Relaxed structures from a DFT study of Al(CH2CHCH2)I adsorbed on Al/Ni-terminated NiAl(110)

They can include metastable forms and reference structures, such as a clean host or a free molecule. Learned potentials proposed many of the starting structures, and made any amorphous part.

A slab (Al33C3H5INi32), relaxed in rev-vdW-DF2 with the first 32 atoms held:
74
Lattice="9.9787 0 0 -3.3262 9.408 0 0 0 22.5" pbc="T T F"
Ni 0 0 6
Al 2.495 0 6
Ni 4.989 0 6
Al 7.484 0 6
Al -0.832 2.352 6
Ni 1.663 2.352 6
Al 4.158 2.352 6
Ni 6.652 2.352 6
Ni -1.663 4.704 6
Al 0.832 4.704 6
Ni 3.326 4.704 6
Al 5.821 4.704 6
Al -2.495 7.056 6
Ni 0 7.056 6
Al 2.495 7.056 6
Ni 4.989 7.056 6
Al 0.832 1.176 8.037
Ni 3.326 1.176 8.037
Al 5.821 1.176 8.037
Ni 8.316 1.176 8.037
Ni 0 3.528 8.037
Al 2.495 3.528 8.037
Ni 4.989 3.528 8.037
Al 7.484 3.528 8.037
Al -0.832 5.88 8.037
Ni 1.663 5.88 8.037
Al 4.158 5.88 8.037
Ni 6.653 5.88 8.037
Ni -1.663 8.232 8.037
Al 0.832 8.232 8.037
Ni 3.326 8.232 8.037
Al 5.821 8.232 8.037
Al 2.495 0.007 10.03
Al 7.484 0.007 10.043
Ni 1.669 2.349 10.031
Ni 6.642 2.357 10.029
Al 9.136 2.36 10.047
Ni -1.664 4.709 10.034
Al 0.83 4.703 10.041
Ni 3.329 4.692 10.032
Ni -0.001 7.068 10.048
Ni 4.972 -0.001 10.057
Al 4.153 2.347 10.08
Al 5.819 4.708 10.065
Al 2.508 7.046 10.052
Al 7.483 7.047 10.059
Ni 5.009 7.074 10.055
Ni 6.651 9.383 10.061
Ni 3.366 8.248 11.949
Ni 3.259 1.119 12.05
Ni 8.292 1.177 11.963
Ni 4.99 3.535 11.993
Ni -0.011 3.564 11.97
Ni 1.665 5.839 11.959
Ni 6.655 5.895 11.99
Ni -1.635 8.257 11.978
Al 0.773 1.233 12.075
Al 5.8 1.188 12.148
Al 4.164 5.875 12.142
Al 2.497 3.508 12.175
Al 7.477 3.537 12.16
Al -0.84 5.897 12.171
Al 0.9 8.18 12.162
Al 5.854 8.247 12.37
Al -0.944 9.314 14.012
H 8.275 0.223 14.74
H 4.692 7.796 14.863
C 5.389 8.637 14.856
I 1.131 8.207 15.256
C 6.663 8.487 15.328
C 0.994 0.141 15.496
H 0.561 1.151 15.452
H 7.007 7.466 15.538
H 1.6 0.014 16.405

A slab (Al33C3H5INi32), relaxed in rev-vdW-DF2 with the first 32 atoms held:
74
Lattice="9.9787 0 0 -3.3262 9.408 0 0 0 22.5" pbc="T T F"
Ni 0 0 6
Al 2.495 0 6
Ni 4.989 0 6
Al 7.484 0 6
Al -0.832 2.352 6
Ni 1.663 2.352 6
Al 4.158 2.352 6
Ni 6.652 2.352 6
Ni -1.663 4.704 6
Al 0.832 4.704 6
Ni 3.326 4.704 6
Al 5.821 4.704 6
Al -2.495 7.056 6
Ni 0 7.056 6
Al 2.495 7.056 6
Ni 4.989 7.056 6
Al 0.832 1.176 8.037
Ni 3.326 1.176 8.037
Al 5.821 1.176 8.037
Ni 8.316 1.176 8.037
Ni 0 3.528 8.037
Al 2.495 3.528 8.037
Ni 4.989 3.528 8.037
Al 7.484 3.528 8.037
Al -0.832 5.88 8.037
Ni 1.663 5.88 8.037
Al 4.158 5.88 8.037
Ni 6.653 5.88 8.037
Ni -1.663 8.232 8.037
Al 0.832 8.232 8.037
Ni 3.326 8.232 8.037
Al 5.821 8.232 8.037
Al 2.503 0.002 10.043
Al 4.17 2.345 10.043
Ni 6.658 2.354 10.037
Ni -1.651 4.704 10.044
Al 0.839 4.705 10.032
Ni 3.325 4.707 10.024
Al 5.822 4.702 10.043
Ni 4.979 7.052 10.031
Al 7.472 7.065 10.05
Ni 1.674 9.401 10.024
Ni 0.012 0.025 10.059
Ni 1.636 2.342 10.072
Al 9.139 2.348 10.059
Ni 0.009 7.039 10.059
Al 2.492 7.049 10.083
Al 4.164 9.407 10.065
Ni -1.662 8.276 11.948
Ni 3.336 1.161 11.957
Ni 8.327 1.184 11.991
Ni 5.025 3.528 11.97
Ni -0.003 3.568 11.982
Ni 1.629 5.795 12.05
Ni 6.614 5.873 11.96
Ni 3.331 8.236 11.993
Al 2.568 3.501 12.074
Al 5.812 8.231 12.137
Al 5.83 1.171 12.161
Al 7.499 3.532 12.178
Al -0.907 5.93 12.154
Al 4.136 5.875 12.174
Al 0.848 8.226 12.152
Al 0.833 1.215 12.387
Al 0.733 4.526 14.018
H -2.048 9.326 14.678
C 0.858 0.917 14.818
H -0.212 0.974 15.036
H 2.764 1.815 14.961
C 1.689 1.965 15.125
I -0.71 6.339 15.306
C 1.268 3.283 15.556
H 0.328 3.272 16.13
H 2.045 3.832 16.107

A slab (Al33C3H5INi32), relaxed in rev-vdW-DF2 with the first 32 atoms held:
74
Lattice="9.9787 0 0 -3.3262 9.408 0 0 0 22.5" pbc="T T F"
Ni 0 0 6
Al 2.495 0 6
Ni 4.989 0 6
Al 7.484 0 6
Al -0.832 2.352 6
Ni 1.663 2.352 6
Al 4.158 2.352 6
Ni 6.652 2.352 6
Ni -1.663 4.704 6
Al 0.832 4.704 6
Ni 3.326 4.704 6
Al 5.821 4.704 6
Al -2.495 7.056 6
Ni 0 7.056 6
Al 2.495 7.056 6
Ni 4.989 7.056 6
Al 0.832 1.176 8.037
Ni 3.326 1.176 8.037
Al 5.821 1.176 8.037
Ni 8.316 1.176 8.037
Ni 0 3.528 8.037
Al 2.495 3.528 8.037
Ni 4.989 3.528 8.037
Al 7.484 3.528 8.037
Al -0.832 5.88 8.037
Ni 1.663 5.88 8.037
Al 4.158 5.88 8.037
Ni 6.653 5.88 8.037
Ni -1.663 8.232 8.037
Al 0.832 8.232 8.037
Ni 3.326 8.232 8.037
Al 5.821 8.232 8.037
Ni 4.985 0.005 10.033
Ni 6.642 2.346 10.033
Ni -1.663 4.715 10.028
Al 0.841 4.708 10.044
Ni 3.338 4.69 10.028
Ni -0.006 7.059 10.049
Ni 5.002 7.055 10.032
Al -0.827 9.406 10.038
Al 4.16 9.403 10.036
Ni 0.015 -0.001 10.062
Ni 1.667 2.338 10.066
Al 4.158 2.345 10.076
Al 9.137 2.36 10.063
Al 5.826 4.701 10.066
Al 2.508 7.039 10.06
Al -2.492 7.057 10.072
Ni 3.308 1.099 12.04
Ni 8.273 1.144 11.959
Ni 4.999 3.524 11.995
Ni 0.018 3.577 11.961
Ni 1.665 5.845 11.993
Ni 6.66 5.875 11.996
Ni 3.368 8.238 11.966
Ni -1.614 8.279 12.034
Al 7.487 3.527 12.147
Al 0.905 8.188 12.096
Al 0.763 1.221 12.163
Al 5.804 1.168 12.178
Al 2.525 3.505 12.154
Al -0.843 5.899 12.173
Al 4.173 5.873 12.153
Al 5.847 8.217 12.171
Al 2.469 0.001 14.053
H 1.89 5.77 14.872
I 0.545 1.57 15.114
C 1.015 6.364 15.142
H 2.072 8.177 15.162
H 0.084 5.816 15.313
C 1.099 7.698 15.331
C -0.018 8.59 15.685
H -0.848 8.058 16.18
H 3.619 0.025 16.321

A slab (Al33C3H5INi32), relaxed in rev-vdW-DF2 with the first 32 atoms held:
74
Lattice="9.9787 0 0 -3.3262 9.408 0 0 0 22.5" pbc="T T F"
Ni 0 0 6
Al 2.495 0 6
Ni 4.989 0 6
Al 7.484 0 6
Al -0.832 2.352 6
Ni 1.663 2.352 6
Al 4.158 2.352 6
Ni 6.652 2.352 6
Ni -1.663 4.704 6
Al 0.832 4.704 6
Ni 3.326 4.704 6
Al 5.821 4.704 6
Al -2.495 7.056 6
Ni 0 7.056 6
Al 2.495 7.056 6
Ni 4.989 7.056 6
Al 0.832 1.176 8.037
Ni 3.326 1.176 8.037
Al 5.821 1.176 8.037
Ni 8.316 1.176 8.037
Ni 0 3.528 8.037
Al 2.495 3.528 8.037
Ni 4.989 3.528 8.037
Al 7.484 3.528 8.037
Al -0.832 5.88 8.037
Ni 1.663 5.88 8.037
Al 4.158 5.88 8.037
Ni 6.653 5.88 8.037
Ni -1.663 8.232 8.037
Al 0.832 8.232 8.037
Ni 3.326 8.232 8.037
Al 5.821 8.232 8.037
Ni 0.011 0.005 10.029
Ni 1.669 2.349 10.049
Al -0.831 2.362 10.043
Al 4.154 2.355 10.039
Ni 3.332 4.7 10.036
Ni 8.298 4.71 10.028
Ni 4.987 7.044 10.033
Ni -0.006 7.07 10.03
Al 2.49 7.056 10.034
Al 2.495 0.006 10.075
Ni 4.984 0.014 10.063
Ni 6.638 2.352 10.065
Al 0.812 4.713 10.06
Al 5.815 4.703 10.074
Al 7.479 7.061 10.065
Al 4.169 9.401 10.064
Ni 3.355 1.244 12.04
Ni 8.357 1.212 11.961
Ni -0.037 3.519 11.99
Ni 4.925 3.488 12.038
Ni 1.656 5.924 11.964
Ni 6.644 5.888 11.995
Ni -1.672 8.237 11.995
Ni 3.308 8.18 11.959
Al 2.425 3.583 12.105
Al -0.843 5.894 12.149
Al 5.818 8.235 12.145
Al 5.887 1.127 12.159
Al 0.853 1.173 12.173
Al 7.452 3.55 12.157
Al 4.156 5.862 12.178
Al 0.806 8.253 12.171
Al 4.194 2.34 14.055
H -0.066 3.911 14.874
I 6.29 0.991 15.101
C 0.757 3.249 15.151
H 2.183 4.789 15.162
H 0.505 2.199 15.327
C 2.008 3.72 15.338
C 3.186 2.911 15.695
H 2.919 1.969 16.201
H 3.908 3.458 16.322

A slab (Al33C3H5INi32), relaxed in rev-vdW-DF2 with the first 32 atoms held:
74
Lattice="9.9787 0 0 -3.3262 9.408 0 0 0 22.5" pbc="T T F"
Ni 0 0 6
Al 2.495 0 6
Ni 4.989 0 6
Al 7.484 0 6
Al -0.832 2.352 6
Ni 1.663 2.352 6
Al 4.158 2.352 6
Ni 6.652 2.352 6
Ni -1.663 4.704 6
Al 0.832 4.704 6
Ni 3.326 4.704 6
Al 5.821 4.704 6
Al -2.495 7.056 6
Ni 0 7.056 6
Al 2.495 7.056 6
Ni 4.989 7.056 6
Al 0.832 1.176 8.037
Ni 3.326 1.176 8.037
Al 5.821 1.176 8.037
Ni 8.316 1.176 8.037
Ni 0 3.528 8.037
Al 2.495 3.528 8.037
Ni 4.989 3.528 8.037
Al 7.484 3.528 8.037
Al -0.832 5.88 8.037
Ni 1.663 5.88 8.037
Al 4.158 5.88 8.037
Ni 6.653 5.88 8.037
Ni -1.663 8.232 8.037
Al 0.832 8.232 8.037
Ni 3.326 8.232 8.037
Al 5.821 8.232 8.037
Al 2.491 0.004 10.038
Al 7.485 0.01 10.045
Ni 1.669 2.35 10.031
Ni 6.635 2.359 10.027
Al 0.826 4.704 10.036
Ni 3.324 4.692 10.034
Ni 8.31 4.715 10.032
Ni 4.999 7.06 10.028
Ni -3.322 9.402 10.049
Al 4.151 2.35 10.076
Al 9.127 2.359 10.06
Al 5.816 4.708 10.066
Al 2.506 7.049 10.063
Al -2.495 7.058 10.071
Ni -0.006 7.07 10.061
Ni 1.648 9.407 10.066
Ni 3.258 1.133 12.04
Ni 8.283 1.166 11.993
Ni 4.982 3.536 11.996
Ni -0.009 3.568 11.967
Ni 1.647 5.829 11.959
Ni 6.646 5.885 11.996
Ni -1.636 8.291 12.031
Ni 3.365 8.265 11.961
Al 0.767 1.231 12.092
Al 4.156 5.883 12.147
Al 5.789 1.197 12.153
Al 2.493 3.509 12.179
Al 7.473 3.539 12.154
Al -0.854 5.899 12.172
Al 0.896 8.182 12.164
Al 5.842 8.228 12.175
Al -0.833 9.379 14.053
H 8.092 1.261 14.874
C 8.957 0.652 15.143
I 1.296 8.107 15.117
H 0.302 2.28 15.162
C 0.197 1.2 15.331
H 5.446 8.995 15.313
C 1.427 0.469 15.682
H -2.105 8.913 16.176
H 2.106 1.057 16.32
